Crystal record: MgAgSn2 (P4/mmm)

This crystal was built from ScAgSn2 (P4/mmm; itself a constructed crystal) by replacing Sc by Mg.

Structure relaxed by r2SCAN in our DFT code. Relaxed separately: PBEsol (our DFT code).

Computing times, on virtual CPUs of a shared AMD EPYC server
Method | k-points | One run
r2SCAN (our DFT code) | 8×8×9 | 35 s on 1 CPU
PBEsol (our DFT code) | 8×8×9 | 26 s on 1 CPU
r2SCAN+rVV10 (VASP) | 8×8×9 | not given
rMS-RPBEl (VASP) | 8×8×9 | not given
HSE06 (our DFT code) | 7×7×7 | 29 s on 4 CPUs
One run is the wall time to compute the 4-atom cell from scratch, at fixed geometry with those k-points, plus any analysis of its bands, orbitals and charges, which differs between methods.

A machine-learned potential finds that this structure, once disturbed, distorts and gains at least 7 meV per atom. The plasma energy is the unscreened one, from the bands' slopes on the Fermi surface, which was sampled on a fine grid of its own, and not on the k-mesh. It is not the plasmon's energy, which is shifted by transitions between bands. Among metals that have been measured, Drude fits to optical data mostly come within 10% of such values for simple and noble metals. They are up to about 40% lower for transition metals and their compounds, and lower still for strongly correlated ones. The mean over directions is a root mean square. The product ρλ of resistivity and mean free path follows from the Fermi surface alone, which was sampled on a fine grid of its own, and not on the k-mesh. It assumes one mean free path λ for all electrons, and gives neither ρ nor λ by itself. The smaller it is, the less resistivity a thin film's or wire's surfaces add. As a guide to real films it is rough: among metals that have been measured, fits to resistivity against thickness match it for some, and are larger for most, at times tenfold. The mean over directions is a harmonic one.

{"space_group": "P4/mmm (No. 123)", "abc_angstrom": [4.594, 4.594, 4.265], "angles": [90, 90, 90], "sites": [["Mg", "1a", 0, 0, 0], ["Ag", "1c", 0.5, 0.5, 0], ["Sn", "2e", 0, 0.5, 0.5]]}

Formation energy (eV/atom): r2SCAN gives 0.034, PBEsol gives −0.080
Volume per atom (Å³): r2SCAN gives 22.50, PBEsol gives 21.95
Drude plasma energy (mean over directions), in eV: r2SCAN gives 8.31, PBEsol gives 8.34
Resistivity times mean free path, ρλ (mean over directions), in 10⁻¹⁶ Ω m²: r2SCAN gives 9.5, PBEsol gives 9.1

It has no band gap in r2SCAN. It has none in HSE06 either.

At 0 K, PBEsol finds no imaginary vibration at the zone centre. In r2SCAN it is unstable against its elements.